Relaxed surfaces of ThPa2Te2 (I4/mmm)

Miller indices refer to the conventional cell with roughly a = 3.8 Å, c = 18.8 Å. A slab's termination, or an adsorbate's site, needn't be the most stable one. Unless it was free, the lattice is the bulk crystal's, which may come from another functional.

A (103) slab (16 Pa, 16 Te and 8 Th atoms), relaxed in r2SCAN+rVV10 with the first 16 atoms held:
40
Lattice="3.8267 0 0 0 21.3929 0 0 0 27.5017" pbc="T T F"
Te 1.913 4.662 11.527
Te 0 15.358 11.527
Th 0 2.054 12.136
Th 1.913 12.75 12.136
Te 0 10.142 12.745
Te 1.913 20.838 12.745
Pa 1.913 7.344 13.234
Pa 0 18.041 13.234
Pa 0 5.406 14.268
Pa 1.913 16.102 14.268
Te 1.913 2.608 14.757
Te 0 13.305 14.757
Th 0 0 15.365
Th 1.913 10.696 15.365
Te 0 8.088 15.974
Te 1.913 18.785 15.974
Te 1.913 6.171 7.226
Te 0 16.867 7.226
Pa 0 8.249 8.638
Pa 1.913 18.946 8.638
Th 0 4.311 8.975
Th 1.913 15.007 8.975
Te 1.913 1.65 9.411
Te 0 12.346 9.411
Pa 1.913 9.67 9.84
Pa 0 20.366 9.84
Pa 0 7.254 11.244
Pa 1.913 17.95 11.244
Pa 1.913 5.496 16.258
Pa 0 16.193 16.258
Pa 0 3.08 17.662
Pa 1.913 13.777 17.662
Te 1.913 0.404 18.091
Te 0 11.1 18.091
Th 1.913 8.439 18.526
Th 0 19.136 18.526
Pa 1.913 4.501 18.864
Pa 0 15.197 18.864
Te 0 6.579 20.276
Te 1.913 17.276 20.276

A (001) slab (8 Pa, 8 Te and 4 Th atoms, net moment 1.1 μB), relaxed in r2SCAN+rVV10 with the first 10 atoms held:
20
Lattice="5.4118 0 0 0 5.4118 0 0 0 33.6716" pbc="T T F"
Pa 0 0 13.656
Pa 2.706 2.706 13.656
Pa 2.706 0 14.737
Pa 0 2.706 14.737
Te 0 0 16.836
Te 2.706 2.706 16.836
Th 2.706 0 18.71
Th 0 2.706 18.71
Te 0 0 20.584
Te 2.706 2.706 20.584
Te 2.706 0 7.84
Th 0 0 9.704
Th 2.706 2.706 9.704
Te 0 2.706 11.512
Te 2.706 0 11.586
Pa 0 2.706 22.515
Pa 2.706 0 22.695
Pa 0 0 23.781
Pa 2.706 2.706 23.781
Te 0 2.706 25.677

A (105) slab (16 Pa, 16 Te and 8 Th atoms, net moment 3.5 μB), relaxed in r2SCAN+rVV10 with the first 20 atoms held:
40
Lattice="3.8267 0 0 0 26.3051 0 0 0 24.0249" pbc="T T F"
Pa 0 12.445 10.436
Pa 1.913 25.598 10.436
Te 0 2.124 10.649
Te 1.913 15.277 10.649
Th 1.913 4.802 10.699
Te 0 7.48 10.75
Th 0 17.955 10.699
Te 1.913 20.632 10.75
Pa 1.913 10.312 10.963
Pa 0 23.464 10.963
Pa 0 9.662 13.062
Pa 1.913 22.814 13.062
Th 1.913 2.019 13.326
Te 1.913 12.493 13.275
Th 0 15.171 13.326
Te 0 25.646 13.275
Te 0 4.696 13.376
Te 1.913 17.849 13.376
Pa 1.913 7.528 13.589
Pa 0 20.681 13.589
Te 0 4.85 7.927
Te 1.913 18.003 7.927
Pa 1.913 2.05 8.014
Pa 0 15.207 8.018
Te 0 10.264 8.098
Te 1.913 23.424 8.096
Pa 0 0.176 8.202
Th 1.913 7.596 8.232
Pa 1.913 13.326 8.21
Th 0 20.753 8.233
Pa 0 6.648 15.815
Th 0 12.377 15.793
Pa 1.913 19.798 15.823
Th 1.913 25.526 15.791
Te 1.913 9.709 15.926
Te 0 22.855 15.929
Pa 1.913 4.767 16.007
Pa 0 17.923 16.011
Te 0 1.97 16.098
Te 1.913 15.124 16.098

A (107) slab (20 Pa, 20 Te and 10 Th atoms), relaxed in r2SCAN+rVV10 with the first 20 atoms held:
50
Lattice="3.8267 0 0 0 32.3019 0 0 0 25.8146" pbc="T T F"
Th 1.913 3.457 11.104
Th 0 19.608 11.104
Te 0 6.091 11.589
Te 1.913 22.242 11.589
Pa 0 11.041 12.087
Pa 1.913 27.192 12.087
Pa 1.913 8.851 12.26
Pa 0 25.002 12.26
Te 1.913 13.801 12.758
Te 0 29.952 12.758
Th 1.913 0.284 13.243
Th 0 16.435 13.243
Te 0 2.918 13.728
Te 1.913 19.069 13.728
Pa 0 7.868 14.226
Pa 1.913 24.019 14.226
Pa 1.913 5.677 14.398
Pa 0 21.828 14.398
Te 1.913 10.627 14.897
Te 0 26.778 14.897
Pa 1.913 15.547 7.887
Pa 0 31.698 7.887
Pa 1.913 1.264 8.033
Pa 0 17.415 8.033
Te 0 3.992 8.387
Te 1.913 20.143 8.387
Th 1.913 6.654 9.132
Th 0 22.805 9.132
Te 0 9.337 9.393
Te 1.913 25.488 9.393
Pa 1.913 12.358 9.839
Pa 0 28.509 9.839
Pa 0 14.184 10.045
Pa 1.913 30.335 10.045
Te 0 0.795 10.642
Te 1.913 16.946 10.642
Th 0 13.251 15.519
Th 1.913 29.402 15.519
Te 1.913 16.046 15.944
Te 0 32.197 15.944
Pa 1.913 2.567 16.347
Pa 0 18.718 16.347
Pa 0 4.451 16.472
Pa 1.913 20.601 16.472
Te 1.913 7.327 17.104
Te 0 23.478 17.104
Th 0 10.023 17.344
Th 1.913 26.174 17.344
Te 1.913 12.459 18.089
Te 0 28.61 18.089
